Relaxed crystal structures

MoRu2Zn (Fm-3m), relaxed in r2SCAN:
{"group": "Fm-3m", "cell": {"a": 6.072}, "sites": [["Zn", "4a", 0, 0, 0], ["Mo", "4b", 0.5, 0.5, 0.5], ["Ru", "8c", 0.25, 0.25, 0.25]]}

Ru2OsIr (Pmm2), relaxed in r2SCAN:
{"group": "Pmm2", "cell": {"a": 2.717, "b": 4.303, "c": 4.717}, "sites": [["Os", "1a", 0, 0, 0], ["Ru", "1c", 0.5, 0, 0.4948], ["Ru", "1b", 0, 0.5, 0.3306], ["Ir", "1d", 0.5, 0.5, 0.829]]}

Ru2CuAu (Pmm2), relaxed in r2SCAN:
{"group": "Pmm2", "cell": {"a": 2.689, "b": 4.299, "c": 4.893}, "sites": [["Cu", "1a", 0, 0, 0], ["Ru", "1c", 0.5, 0, 0.4787], ["Ru", "1b", 0, 0.5, 0.3263], ["Au", "1d", 0.5, 0.5, 0.831]]}

Ru2OsCu (P-6m2), relaxed in r2SCAN:
{"group": "P-6m2", "cell": {"a": 2.702, "c": 42.108}, "sites": [["Cu", "1a", 0, 0, 0], ["Cu", "2i", "2/3", "1/3", 0.0467], ["Cu", "2h", "1/3", "2/3", 0.0933], ["Ru", "2g", 0, 0, 0.1442], ["Os", "2h", "1/3", "2/3", 0.1937], ["Ru", "2g", 0, 0, 0.2445], ["Ru", "2h", "1/3", "2/3", 0.2963], ["Os", "2g", 0, 0, 0.347], ["Ru", "2h", "1/3", "2/3", 0.3978], ["Ru", "2g", 0, 0, 0.4492], ["Os", "1d", "1/3", "2/3", 0.5]]}

WMoRu2 (Pmm2), relaxed in r2SCAN:
{"group": "Pmm2", "cell": {"a": 2.714, "b": 4.467, "c": 4.861}, "sites": [["Mo", "1a", 0, 0, 0], ["Ru", "1c", 0.5, 0, 0.4841], ["Ru", "1b", 0, 0.5, 0.2873], ["W", "1d", 0.5, 0.5, 0.7718]]}

WMoRu2 (Pmm2), relaxed in r2SCAN:
{"group": "Pmm2", "cell": {"a": 2.822, "b": 4.391, "c": 4.727}, "sites": [["Mo", "1a", 0, 0, 0], ["Ru", "1c", 0.5, 0, 0.5002], ["W", "1b", 0, 0.5, 0.3728], ["Ru", "1d", 0.5, 0.5, 0.8738]]}
